Relaxed structures from a DFT study of one Mo atom on free-standing monolayer 1H-MoS2 with one S vacancy in the upper face, at 6% biaxial tension

They can include metastable forms and reference structures, such as a clean host or a free molecule. Learned potentials proposed many of the starting structures, and made any amorphous part.

A slab (Mo28S53, net moment 2 μB), relaxed in r2SCAN+rVV10:
81
Lattice="15.1323 8.7367 0 -15.1323 8.7367 0 0 0 17" pbc="T T F"
S 1.631 2.909 6.903
S 5.038 2.909 6.902
S -10.066 5.81 6.948
S -6.72 5.848 6.932
S 3.363 5.825 6.907
S 6.74 5.828 6.897
S 10.095 5.829 6.897
S -3.378 5.896 6.948
S -0.002 5.851 6.947
S -11.798 8.694 6.903
S -8.406 8.737 6.907
S -1.667 8.747 6.929
S 1.704 8.73 6.932
S 5.065 8.72 6.912
S -5.048 8.763 6.912
S 8.419 8.76 6.913
S 11.853 8.768 6.91
S -3.336 11.648 6.913
S 3.417 11.6 6.948
S -6.715 11.66 6.897
S 6.742 11.656 6.929
S -1.613 14.619 6.91
S -5.039 2.985 6.963
S -1.751 3.042 7.006
S 0.066 11.617 6.963
S 1.759 14.436 7.006
Mo 14.336 8.278 7.343
Mo 1.731 0.999 8.384
Mo -6.732 3.912 8.441
Mo 3.358 3.887 8.403
Mo 6.731 3.887 8.394
Mo -8.39 6.81 8.429
Mo -1.687 6.839 8.447
Mo 1.702 6.803 8.429
Mo 5.061 6.781 8.406
Mo 8.421 6.803 8.403
Mo 11.745 6.782 8.4
Mo -5.056 6.852 8.437
Mo -10.087 9.701 8.403
Mo -6.729 9.73 8.406
Mo -3.361 9.72 8.416
Mo 0.022 9.688 8.441
Mo 3.406 9.669 8.437
Mo 6.737 9.703 8.416
Mo 10.069 9.755 8.423
Mo -5.03 12.629 8.403
Mo -1.65 12.58 8.423
Mo 5.079 12.593 8.447
Mo -0.017 3.935 8.463
Mo -3.404 4.022 8.504
Mo 1.782 12.515 8.505
Mo 3.4 15.491 8.464
Mo -1.939 1.3 8.632
Mo 0.157 15.144 8.632
S 15.06 8.695 9.557
S 1.695 2.903 9.916
S 5.045 2.913 9.891
S -10.032 5.818 9.944
S 3.384 5.811 9.914
S 6.743 5.817 9.901
S 10.086 5.823 9.911
S -6.727 5.859 9.939
S 0.022 5.876 9.944
S 1.71 8.718 9.939
S 5.082 8.698 9.925
S 8.405 8.749 9.914
S -11.771 8.753 9.916
S -8.408 8.763 9.914
S -5.059 8.789 9.924
S -1.684 8.762 9.939
S -3.352 11.642 9.913
S 6.747 11.634 9.939
S -6.723 11.668 9.901
S -5.08 2.951 9.955
S -3.393 5.951 9.975
S 11.643 8.736 9.966
S 0.016 11.599 9.955
S 3.457 11.56 9.976
S -1.745 14.452 9.966
S -1.706 3.177 10.102
S 1.899 14.407 10.103

A slab (Mo28S53, net moment 2 μB), relaxed in r2SCAN+rVV10:
81
Lattice="15.1323 8.7367 0 -15.1323 8.7367 0 0 0 17" pbc="T T F"
S -11.529 8.628 6.898
S 11.527 8.629 6.897
S -1.745 3.026 7.033
S 1.743 3.025 7.034
S -8.284 8.703 7.025
S 8.282 8.703 7.024
S -10.038 11.663 7.045
S 10.036 11.664 7.044
S -6.703 5.817 7.061
S -3.375 5.823 7.086
S -0.001 5.829 7.089
S 3.373 5.822 7.087
S 6.701 5.817 7.061
S -4.993 8.727 7.076
S -1.667 8.728 7.099
S 1.665 8.727 7.099
S 4.991 8.726 7.076
S -6.696 11.636 7.061
S -3.341 11.64 7.087
S 3.339 11.64 7.087
S 6.694 11.636 7.061
S -0.001 11.651 7.109
S -5.078 14.519 7.056
S 5.076 14.519 7.057
S -1.667 14.557 7.084
S 1.666 14.557 7.085
S -0.001 0.086 7.441
Mo -13.038 9.769 8.368
Mo 13.037 9.77 8.367
Mo -11.717 6.786 8.537
Mo 11.715 6.786 8.536
Mo -9.948 9.676 8.496
Mo 9.947 9.677 8.495
Mo -3.414 3.878 8.576
Mo -0.002 3.913 8.601
Mo 3.412 3.878 8.577
Mo -8.367 6.781 8.553
Mo -5.035 6.791 8.584
Mo -1.682 6.781 8.597
Mo 1.68 6.781 8.597
Mo 5.033 6.791 8.584
Mo 8.365 6.781 8.553
Mo -6.672 9.692 8.564
Mo -3.343 9.702 8.595
Mo -0.001 9.703 8.606
Mo 3.341 9.702 8.595
Mo 6.67 9.692 8.563
Mo -8.38 12.614 8.559
Mo -5.041 12.601 8.571
Mo -1.688 12.625 8.597
Mo 1.687 12.625 8.597
Mo 5.039 12.601 8.571
Mo 8.378 12.614 8.559
Mo -0.001 15.479 8.616
Mo 0 0.921 9.655
S -11.624 8.735 9.994
S 11.622 8.736 9.993
S -10.029 11.611 10.038
S 10.027 11.611 10.037
S -1.668 2.827 10.09
S 1.664 2.828 10.091
S -10.066 5.816 10.053
S -6.724 5.81 10.071
S -3.378 5.804 10.087
S -0.001 5.819 10.103
S 3.376 5.804 10.088
S 6.723 5.81 10.071
S 10.064 5.816 10.052
S -8.338 8.718 10.053
S -5.021 8.73 10.088
S -1.678 8.725 10.103
S 1.676 8.725 10.103
S 5.019 8.73 10.088
S 8.337 8.718 10.052
S -6.709 11.636 10.068
S 6.708 11.636 10.068
S -3.364 11.651 10.094
S -0.001 11.659 10.099
S 3.362 11.651 10.094
S -1.705 14.61 10.097
S 1.703 14.61 10.097

A slab (Mo28S53, net moment 2 μB), relaxed in r2SCAN+rVV10:
81
Lattice="15.1323 8.7367 0 -15.1323 8.7367 0 0 0 17" pbc="T T F"
S -11.466 8.566 6.865
S 11.465 8.566 6.864
S -1.677 2.956 7.033
S 1.675 2.955 7.033
S -6.676 5.796 7.012
S -3.356 5.832 7.032
S 3.354 5.832 7.032
S 6.674 5.796 7.012
S -0.001 6.071 6.96
S -8.278 8.684 6.991
S -5.003 8.725 7.018
S 5.001 8.724 7.018
S 8.276 8.684 6.991
S -1.691 8.8 7.033
S 1.689 8.8 7.033
S -10.062 11.637 7.016
S -6.732 11.614 7.01
S -3.385 11.644 7.017
S 3.384 11.644 7.017
S 6.73 11.614 7.01
S 10.061 11.637 7.016
S -0.001 11.669 7.032
S -5.138 14.487 7.008
S -1.75 14.516 6.994
S 1.75 14.515 6.994
S 5.137 14.487 7.008
S 0.002 17.404 7.164
Mo -12.887 9.585 8.423
Mo 12.884 9.586 8.423
Mo 0.001 15.373 8.441
Mo -3.398 3.899 8.524
Mo 3.397 3.898 8.524
Mo -11.641 6.744 8.497
Mo 11.641 6.745 8.497
Mo -8.33 6.753 8.51
Mo -5.017 6.79 8.528
Mo 5.016 6.79 8.528
Mo 8.329 6.753 8.51
Mo -1.687 6.881 8.544
Mo 1.685 6.881 8.544
Mo -9.935 9.645 8.486
Mo 9.933 9.645 8.486
Mo -6.673 9.678 8.516
Mo -3.367 9.731 8.531
Mo 3.366 9.731 8.531
Mo 6.671 9.678 8.516
Mo -0.001 9.753 8.536
Mo -8.407 12.594 8.513
Mo -5.083 12.581 8.518
Mo -1.719 12.615 8.522
Mo 1.718 12.615 8.522
Mo 5.082 12.581 8.518
Mo 8.405 12.594 8.513
Mo -0.002 1.908 8.565
Mo -0.001 4.358 8.555
S -1.701 2.846 10.043
S 1.701 2.843 10.042
S -6.688 5.793 10.023
S -3.367 5.821 10.034
S 3.365 5.821 10.034
S 6.687 5.793 10.023
S -11.525 8.622 10.049
S 11.523 8.623 10.05
S -8.304 8.688 10.016
S -5.017 8.728 10.034
S 5.015 8.728 10.034
S 8.302 8.688 10.016
S -1.696 8.81 10.043
S 1.695 8.81 10.043
S -10.054 11.616 10.001
S -6.736 11.615 10.022
S 6.735 11.615 10.022
S 10.053 11.616 10.001
S -3.387 11.658 10.032
S -0.001 11.69 10.022
S 3.386 11.658 10.032
S -5.128 14.506 10.012
S 5.127 14.505 10.012
S -1.715 14.576 9.987
S 1.716 14.575 9.988
S -0.001 6.078 10.136

A slab (Mo28S53, net moment 2 μB), relaxed in r2SCAN+rVV10:
81
Lattice="15.1323 8.7367 0 -15.1323 8.7367 0 0 0 17" pbc="T T F"
S -1.864 2.833 6.944
S 1.903 2.768 6.948
S -11.459 8.627 6.922
S 11.557 8.639 6.93
S -1.658 9.032 6.926
S 9.887 11.523 6.936
S -9.998 5.781 7.005
S -6.642 5.796 6.999
S -3.218 5.764 7.048
S 3.336 5.808 7.009
S 6.692 5.782 6.997
S 10.039 5.796 7.003
S -0.065 6.132 6.988
S -8.237 8.673 6.98
S -4.97 8.706 6.995
S 5.007 8.705 6.994
S 8.279 8.658 6.981
S 1.699 8.834 7
S -9.97 11.595 7.009
S -6.685 11.613 6.991
S 3.403 11.649 6.982
S 6.688 11.607 6.993
S -3.392 11.696 6.983
S 0.037 11.75 7
S -1.708 14.525 6.975
S 1.759 14.531 6.971
Mo 0.095 2.458 8.5
Mo -3.69 3.653 8.5
Mo 3.484 3.849 8.5
Mo -1.357 4.735 8.5
Mo -11.651 6.762 8.5
Mo -8.297 6.755 8.5
Mo -4.968 6.781 8.5
Mo 5.012 6.769 8.5
Mo 8.34 6.752 8.5
Mo 11.706 6.764 8.5
Mo 1.694 6.92 8.5
Mo -1.638 7.273 8.5
S -15.062 8.738 8.497
Mo -9.862 9.619 8.5
Mo 9.905 9.618 8.5
Mo -12.868 9.676 8.5
Mo -6.626 9.67 8.5
Mo 3.379 9.742 8.5
Mo 6.662 9.66 8.5
Mo 12.975 9.663 8.5
Mo -3.35 9.798 8.5
Mo 0.023 9.86 8.5
Mo -8.348 12.582 8.5
Mo -5.059 12.61 8.5
Mo -1.719 12.633 8.499
Mo 1.767 12.631 8.499
Mo 5.065 12.586 8.5
Mo 8.359 12.57 8.5
Mo 0.032 15.229 8.497
S -9.998 5.781 9.995
S -6.642 5.796 10.001
S -3.218 5.764 9.952
S 3.336 5.808 9.992
S 6.692 5.782 10.004
S 10.039 5.796 9.997
S -0.065 6.132 10.012
S -8.237 8.673 10.02
S -4.97 8.707 10.005
S 5.007 8.706 10.007
S 8.279 8.658 10.019
S 1.699 8.834 10
S -9.97 11.595 9.992
S -6.685 11.614 10.009
S 3.403 11.65 10.018
S 6.688 11.607 10.008
S -3.392 11.697 10.017
S 0.037 11.751 9.999
S -1.706 14.526 10.022
S 1.757 14.532 10.026
S -1.865 2.832 10.056
S 1.903 2.767 10.053
S -11.46 8.627 10.078
S 11.557 8.639 10.07
S -1.658 9.032 10.074
S 9.887 11.523 10.065

A slab (Mo28S53), relaxed in r2SCAN+rVV10:
81
Lattice="15.1323 8.7367 0 -15.1323 8.7367 0 0 0 17" pbc="T T F"
S 1.897 2.705 6.936
S -0.074 6.159 6.891
S -11.447 8.545 6.872
S 11.51 8.633 6.872
S -1.755 2.969 6.974
S -6.695 5.805 6.989
S 3.323 5.791 7.009
S 6.675 5.809 6.993
S 10.012 5.804 6.989
S -3.403 5.891 7.001
S -8.27 8.688 6.972
S 4.998 8.712 6.991
S 8.298 8.709 6.974
S -5.021 8.762 6.991
S 1.675 8.801 7.003
S -1.727 8.883 6.986
S -10.012 11.604 6.995
S -6.719 11.644 6.987
S 3.388 11.634 6.984
S 6.727 11.61 6.987
S -3.394 11.701 6.982
S -0.005 11.691 6.994
S 10.05 11.666 6.992
S 1.764 14.499 6.955
S 5.137 14.478 6.986
S -1.739 14.558 6.967
S 0.029 17.45 7.229
Mo -12.91 9.544 8.424
Mo 12.964 9.659 8.422
Mo 0.046 15.362 8.405
Mo 0.057 2.13 8.49
Mo 3.44 3.839 8.487
Mo -3.42 3.938 8.501
Mo -0.256 4.525 8.517
Mo -8.335 6.756 8.492
Mo -5.05 6.824 8.503
Mo 4.993 6.777 8.499
Mo 8.336 6.781 8.49
Mo 11.666 6.793 8.484
Mo 1.633 6.875 8.506
Mo -1.762 6.99 8.505
Mo -9.917 9.618 8.478
Mo -6.674 9.704 8.496
Mo 3.36 9.726 8.498
Mo 6.672 9.677 8.493
Mo 9.957 9.682 8.474
Mo -3.387 9.793 8.499
Mo -0.021 9.783 8.497
Mo -8.387 12.603 8.494
Mo -5.076 12.627 8.494
Mo -1.718 12.65 8.487
Mo 1.723 12.609 8.49
Mo 5.079 12.57 8.494
Mo 8.394 12.604 8.494
Mo 3.491 15.454 8.483
S 1.874 2.629 10.012
S -1.725 2.865 10.006
S -6.702 5.803 10.005
S 3.326 5.781 9.988
S 6.68 5.809 9.996
S 10.018 5.814 9.993
S -3.402 5.884 10.006
S -11.497 8.575 10.036
S -8.288 8.69 10.004
S 5.003 8.715 10.003
S 8.315 8.711 9.998
S 11.561 8.674 10.03
S -5.025 8.767 10.009
S 1.676 8.808 9.999
S -1.727 8.892 10.016
S -10.018 11.599 9.98
S -6.72 11.645 10.003
S 3.382 11.644 10.004
S 6.727 11.609 10.002
S 10.049 11.649 9.986
S -3.388 11.711 10.006
S -0.005 11.707 9.988
S 1.721 14.547 9.973
S 5.129 14.488 9.995
S -1.681 14.6 9.96
S -0.078 6.17 10.128

A slab (Mo28S53, net moment 2 μB), relaxed in r2SCAN+rVV10:
81
Lattice="15.1323 8.7367 0 -15.1323 8.7367 0 0 0 17" pbc="T T F"
S 0.001 6.081 6.864
S -1.7 2.848 6.958
S 1.702 2.847 6.957
S -6.687 5.795 6.977
S -3.365 5.824 6.966
S 3.367 5.824 6.966
S 6.689 5.796 6.977
S -11.523 8.625 6.951
S 11.525 8.625 6.951
S -8.302 8.691 6.984
S -5.015 8.73 6.966
S 5.017 8.731 6.966
S 8.304 8.691 6.984
S -1.694 8.813 6.957
S 1.696 8.813 6.957
S -10.053 11.619 6.999
S -6.735 11.618 6.978
S 6.736 11.618 6.978
S 10.055 11.619 7
S -3.386 11.661 6.968
S 0.001 11.693 6.978
S 3.388 11.661 6.968
S -5.126 14.508 6.988
S 5.128 14.508 6.988
S -1.715 14.578 7.013
S 1.716 14.578 7.013
Mo 0.001 1.911 8.435
Mo 0.001 4.361 8.445
Mo -3.396 3.902 8.476
Mo 3.398 3.901 8.475
Mo -11.64 6.748 8.503
Mo 11.642 6.748 8.503
Mo -8.329 6.756 8.49
Mo -5.016 6.793 8.473
Mo 5.017 6.792 8.472
Mo 8.33 6.756 8.49
Mo -1.685 6.884 8.456
Mo 1.687 6.884 8.456
Mo -9.933 9.648 8.514
Mo 9.935 9.648 8.515
Mo -6.671 9.681 8.484
Mo -3.366 9.734 8.468
Mo 3.368 9.733 8.469
Mo 6.673 9.681 8.484
Mo 0.001 9.756 8.464
Mo -8.405 12.597 8.486
Mo -5.082 12.584 8.482
Mo -1.717 12.618 8.478
Mo 1.719 12.618 8.478
Mo 5.084 12.584 8.483
Mo 8.407 12.597 8.487
Mo -12.885 9.588 8.577
Mo 12.886 9.588 8.577
Mo 0.001 15.375 8.559
S 0.005 17.407 9.836
S -1.675 2.958 9.968
S 1.676 2.96 9.967
S -6.674 5.799 9.989
S -3.354 5.835 9.968
S 3.356 5.835 9.968
S 6.676 5.799 9.988
S 0.001 6.074 10.04
S -8.276 8.687 10.009
S -5.001 8.728 9.982
S 5.003 8.727 9.982
S 8.278 8.687 10.009
S -1.689 8.803 9.967
S 1.691 8.803 9.967
S -10.061 11.64 9.984
S -6.73 11.617 9.99
S -3.383 11.647 9.983
S 3.385 11.647 9.984
S 6.732 11.617 9.99
S 10.062 11.64 9.985
S 0.001 11.672 9.968
S -5.137 14.49 9.992
S -1.749 14.518 10.006
S 1.751 14.518 10.006
S 5.138 14.49 9.992
S -11.464 8.569 10.136
S 11.466 8.568 10.136

A slab (Mo28S53, net moment 2 μB), relaxed in r2SCAN+rVV10:
81
Lattice="15.1323 8.7367 0 -15.1323 8.7367 0 0 0 17" pbc="T T F"
S -1.71 3.176 6.897
S 1.894 14.406 6.897
S -5.084 2.949 7.045
S -3.397 5.949 7.025
S 11.639 8.735 7.034
S 0.011 11.597 7.044
S 3.453 11.558 7.025
S -1.749 14.45 7.033
S 1.691 2.902 7.084
S 5.04 2.911 7.109
S -10.037 5.817 7.056
S 3.38 5.809 7.086
S 6.739 5.816 7.099
S 10.081 5.821 7.089
S -6.731 5.857 7.061
S 0.018 5.875 7.056
S 1.706 8.717 7.061
S 5.078 8.696 7.075
S 8.401 8.748 7.086
S -11.775 8.752 7.084
S -8.412 8.761 7.086
S -5.063 8.787 7.075
S -1.688 8.761 7.061
S -3.357 11.64 7.086
S 6.742 11.633 7.061
S -6.727 11.666 7.099
S 15.056 8.694 7.441
Mo -1.942 1.299 8.367
Mo 0.152 15.143 8.367
Mo -0.021 3.934 8.536
Mo -3.408 4.021 8.495
Mo 1.777 12.513 8.495
Mo 3.395 15.49 8.536
Mo 1.726 0.997 8.616
Mo -6.736 3.91 8.559
Mo 3.353 3.885 8.597
Mo 6.727 3.885 8.606
Mo -8.394 6.808 8.571
Mo -1.691 6.838 8.553
Mo 1.698 6.801 8.571
Mo 5.057 6.78 8.594
Mo 8.417 6.802 8.597
Mo 11.741 6.779 8.6
Mo -5.06 6.851 8.563
Mo -10.092 9.699 8.597
Mo -6.733 9.728 8.594
Mo -3.366 9.718 8.584
Mo 0.017 9.687 8.559
Mo 3.402 9.668 8.563
Mo 6.733 9.701 8.584
Mo 10.066 9.753 8.576
Mo -5.034 12.627 8.597
Mo -1.654 12.579 8.576
Mo 5.075 12.591 8.553
Mo 14.334 8.277 9.656
S -5.043 2.983 10.037
S -1.755 3.041 9.994
S 0.061 11.616 10.037
S 1.754 14.435 9.993
S 1.626 2.907 10.097
S 5.034 2.907 10.098
S -6.725 5.846 10.068
S -0.006 5.849 10.052
S 3.359 5.823 10.093
S 6.736 5.826 10.103
S 10.091 5.827 10.102
S -3.383 5.894 10.052
S -11.803 8.693 10.097
S -8.411 8.735 10.093
S -1.672 8.746 10.071
S 1.7 8.728 10.068
S 5.061 8.719 10.088
S -5.052 8.761 10.088
S 8.416 8.759 10.087
S 11.85 8.766 10.089
S -3.34 11.647 10.087
S 3.412 11.598 10.052
S -6.719 11.659 10.103
S 6.738 11.654 10.071
S 5.061 14.545 10.052
S -1.617 14.617 10.089

A slab (Mo28S53, net moment 2 μB), relaxed in r2SCAN+rVV10:
81
Lattice="15.1323 8.7367 0 -15.1323 8.7367 0 0 0 17" pbc="T T F"
S -11.491 8.543 6.89
S -1.651 3.176 7.022
S 6.626 5.722 7.02
S -6.641 5.757 7.035
S 3.324 5.762 7.036
S -3.339 6.058 6.975
S 0.009 6.078 6.973
S 8.187 8.557 6.966
S -8.3 8.666 7.01
S 4.993 8.672 7.034
S 11.533 8.652 7.021
S -5.021 8.789 7.03
S 1.703 8.794 7.035
S -1.663 8.879 7.03
S -10.124 11.584 7.022
S -6.759 11.615 7.02
S 3.442 11.606 7.025
S 6.808 11.579 7.035
S -3.367 11.692 7.027
S 0.039 11.691 7.034
S 1.817 14.441 6.971
S 5.182 14.449 7.01
S -5.139 14.489 7.022
S -1.691 14.572 7.006
S 1.553 2.852 7.055
S -14.885 8.633 7.128
S 10.255 11.54 7.088
Mo -13.017 9.489 8.423
Mo 0.173 15.374 8.43
Mo -0.222 1.773 8.539
Mo 3.32 3.815 8.526
Mo -3.3 4.278 8.54
Mo -0.015 4.313 8.542
Mo -8.31 6.726 8.523
Mo 4.984 6.721 8.538
Mo 8.269 6.683 8.531
Mo -5.01 6.859 8.539
Mo 1.689 6.865 8.542
Mo -1.664 6.977 8.543
Mo 9.745 9.417 8.535
Mo -9.981 9.614 8.501
Mo 6.67 9.615 8.537
Mo -6.703 9.696 8.528
Mo 3.381 9.7 8.539
Mo -3.353 9.785 8.536
Mo 0.028 9.784 8.54
Mo 12.101 10.458 8.54
Mo -8.46 12.546 8.525
Mo 5.137 12.544 8.53
Mo -5.095 12.588 8.527
Mo 1.78 12.586 8.53
Mo 8.483 12.553 8.535
Mo -1.668 12.653 8.523
Mo -3.464 15.446 8.516
Mo 3.513 15.423 8.491
S 1.56 2.71 9.988
S 6.63 5.714 10.043
S -6.655 5.763 10.031
S 3.321 5.75 10.036
S -11.585 8.575 10.039
S 11.532 8.639 10.039
S -8.328 8.671 10.026
S 4.995 8.671 10.045
S -5.029 8.794 10.04
S 1.704 8.797 10.047
S 10.248 11.54 9.983
S -10.127 11.567 10.013
S -6.761 11.615 10.034
S 3.44 11.622 10.043
S 6.804 11.585 10.034
S -3.365 11.707 10.03
S 0.037 11.709 10.027
S -5.129 14.49 10.027
S 1.804 14.526 10.01
S 5.157 14.474 10.02
S -1.612 14.629 9.969
S -1.635 3.149 10.071
S -3.337 6.057 10.106
S 0.012 6.079 10.11
S 8.19 8.552 10.102
S -1.666 8.885 10.051

A slab (Mo28S53, net moment 2 μB), relaxed in r2SCAN+rVV10:
81
Lattice="15.1323 8.7367 0 -15.1323 8.7367 0 0 0 17" pbc="T T F"
S -1.668 2.826 6.91
S 1.663 2.826 6.91
S -10.066 5.814 6.948
S -6.725 5.808 6.93
S -3.378 5.804 6.913
S -0.002 5.818 6.898
S 3.375 5.803 6.913
S 6.722 5.808 6.929
S 10.063 5.814 6.948
S -8.339 8.716 6.948
S -5.021 8.728 6.913
S -1.678 8.724 6.898
S 1.675 8.723 6.898
S 5.018 8.728 6.913
S 8.336 8.716 6.948
S -6.71 11.635 6.933
S -3.364 11.65 6.907
S 3.361 11.649 6.907
S 6.707 11.634 6.933
S -0.001 11.657 6.902
S -1.705 14.608 6.903
S 1.703 14.608 6.903
S -11.624 8.733 7.006
S 11.622 8.734 7.006
S -10.03 11.609 6.963
S 10.027 11.609 6.963
Mo 0 0.918 7.343
Mo -3.414 3.877 8.424
Mo -0.002 3.913 8.4
Mo 3.411 3.877 8.423
Mo -8.368 6.779 8.447
Mo -5.036 6.79 8.416
Mo -1.683 6.78 8.404
Mo 1.679 6.78 8.404
Mo 5.033 6.789 8.416
Mo 8.365 6.78 8.447
Mo -6.672 9.691 8.437
Mo -3.343 9.701 8.406
Mo -0.002 9.702 8.395
Mo 3.341 9.701 8.406
Mo 6.669 9.69 8.438
Mo -8.381 12.612 8.441
Mo -5.042 12.599 8.429
Mo -1.689 12.623 8.403
Mo 1.686 12.623 8.403
Mo 5.039 12.599 8.429
Mo 8.378 12.612 8.442
Mo -0.001 15.477 8.384
Mo -11.717 6.784 8.464
Mo 11.715 6.785 8.464
Mo -9.949 9.675 8.505
Mo 9.946 9.675 8.505
Mo -13.038 9.767 8.631
Mo 13.037 9.769 8.632
S -0.001 0.085 9.558
S -6.704 5.815 9.939
S -3.376 5.822 9.914
S -0.002 5.829 9.912
S 3.373 5.821 9.914
S 6.701 5.815 9.939
S -4.994 8.725 9.925
S -1.668 8.727 9.902
S 1.665 8.726 9.902
S 4.99 8.725 9.925
S -6.697 11.635 9.939
S -3.342 11.639 9.914
S -0.002 11.65 9.892
S 3.339 11.638 9.914
S 6.694 11.634 9.94
S -5.078 14.518 9.944
S 5.076 14.517 9.944
S -1.668 14.555 9.916
S 1.665 14.555 9.916
S -1.746 3.024 9.967
S 1.742 3.023 9.966
S -8.284 8.701 9.976
S 8.282 8.701 9.976
S -10.039 11.662 9.955
S 10.036 11.662 9.956
S -11.53 8.626 10.102
S 11.528 8.627 10.102

A slab (Mo27S53), relaxed in r2SCAN+rVV10:
80
Lattice="15.1323 8.7367 0 -15.1323 8.7367 0 0 0 17" pbc="T T F"
S -1.721 2.939 6.999
S 1.723 2.939 6.999
S -6.73 5.826 6.975
S 0.001 5.831 6.993
S 6.73 5.826 6.975
S -3.378 5.851 6.974
S 3.379 5.851 6.974
S -8.374 8.734 6.975
S -5.044 8.734 6.972
S -1.683 8.729 6.975
S 1.683 8.729 6.975
S 5.045 8.734 6.972
S 8.375 8.734 6.974
S -11.724 8.756 6.999
S 11.725 8.755 6.998
S -6.72 11.648 6.975
S -3.379 11.619 6.974
S 0 11.621 6.994
S 3.38 11.619 6.974
S 6.72 11.648 6.975
S -10.066 11.659 6.994
S 10.066 11.659 6.994
S -1.686 14.509 6.998
S 1.686 14.509 6.998
S -5.051 14.554 6.992
S 5.052 14.555 6.992
Mo -3.391 3.94 8.487
Mo 0.001 3.907 8.491
Mo 3.392 3.941 8.487
Mo -8.39 6.796 8.484
Mo -5.052 6.804 8.478
Mo -1.692 6.805 8.484
Mo 1.693 6.806 8.483
Mo 5.053 6.805 8.478
Mo 8.391 6.796 8.484
Mo -10.022 9.7 8.488
Mo -6.711 9.707 8.479
Mo -3.368 9.692 8.478
Mo 0 9.683 8.483
Mo 3.369 9.692 8.478
Mo 6.712 9.707 8.478
Mo 10.023 9.7 8.487
Mo -8.388 12.628 8.483
Mo -5.049 12.601 8.483
Mo -1.718 12.563 8.487
Mo 1.719 12.563 8.487
Mo 5.05 12.601 8.483
Mo 8.388 12.628 8.483
Mo -3.385 15.516 8.49
Mo 3.386 15.516 8.491
Mo 1.923 1.109 8.583
Mo 13.209 9.845 8.582
Mo 0 15.252 8.582
S 0 -0.001 9.321
S -1.729 3.019 10.027
S 1.73 3.019 10.028
S -6.727 5.827 9.985
S 0.001 5.844 9.982
S 6.728 5.827 9.985
S -3.382 5.862 9.992
S 3.383 5.862 9.992
S -11.652 8.722 10.027
S -8.362 8.731 9.992
S -5.044 8.734 9.984
S -1.684 8.73 9.985
S 1.685 8.73 9.985
S 5.044 8.735 9.984
S 8.363 8.731 9.992
S 11.652 8.722 10.027
S -6.72 11.646 9.985
S -3.387 11.61 9.991
S 0 11.607 9.979
S 3.388 11.61 9.991
S 6.72 11.646 9.985
S -10.054 11.667 9.98
S 10.054 11.666 9.979
S -5.062 14.548 9.982
S -1.75 14.463 10.026
S 1.751 14.463 10.027
S 5.062 14.548 9.982
